Relaxed structures: P63mc CdBr2(0001) [4H polytype] on R-3m CdCl2(0001)

1 cell of CdBr2(0001) on 1 of CdCl2(0001), with [2-1-10] along [1-210]; the film is strained by −3.8% and −3.8% in the plane and +3.7% along its normal. The learned potential PET-MAD placed the film on the substrate, for up to three pairs of terminations. DFT then relaxed up to 6 Å on each side of the interface, with the rest of the substrate held and the rest of the film rigid, and the same atoms of each slab alone.

The interface (8 Br, 8 Cd and 8 Cl atoms), relaxed in r2SCAN+rVV10:
24
Lattice="3.8401 0 0 -1.9201 3.3256 0 0 0 60.48" pbc="T T F"
Cl 1.917 1.107 7.14
Cd 1.918 3.325 8.583
Cl -0.002 2.217 10.019
Cl 0 0 12.981
Cd 0 2.217 14.42
Cl 1.92 1.109 15.859
Cl 0 2.217 18.773
Cd 1.92 1.109 20.212
Cl 0 0 21.651
Cl 1.934 1.123 24.616
Cd 0.015 0.016 26.047
Cl 0.015 2.233 27.491
Br 0.023 0.026 30.573
Cd 0.024 2.248 32.208
Br 1.943 1.139 33.847
Br 0.034 0.05 37.023
Cd 1.954 1.159 38.668
Br 0.034 2.267 40.315
Br 0.036 0.047 43.568
Cd 0.036 2.264 45.208
Br 1.956 1.156 46.851
Br 0.035 0.044 50.07
Cd 1.955 1.152 51.702
Br 0.034 2.26 53.34

The strained slab of P63mc CdBr2(0001) [4H polytype] alone (8 Br and 4 Cd atoms), relaxed in r2SCAN+rVV10:
12
Lattice="3.8401 0 0 -1.9201 3.3256 0 0 0 35.84" pbc="T T F"
Br 0.032 0.047 6.518
Cd 0.033 2.265 8.16
Br 1.952 1.156 9.795
Br 0.034 0.05 13.005
Cd 1.954 1.159 14.65
Br 0.034 2.267 16.297
Br 0.036 0.047 19.55
Cd 0.036 2.264 21.189
Br 1.956 1.156 22.833
Br 0.035 0.044 26.052
Cd 1.955 1.152 27.684
Br 0.034 2.26 29.322
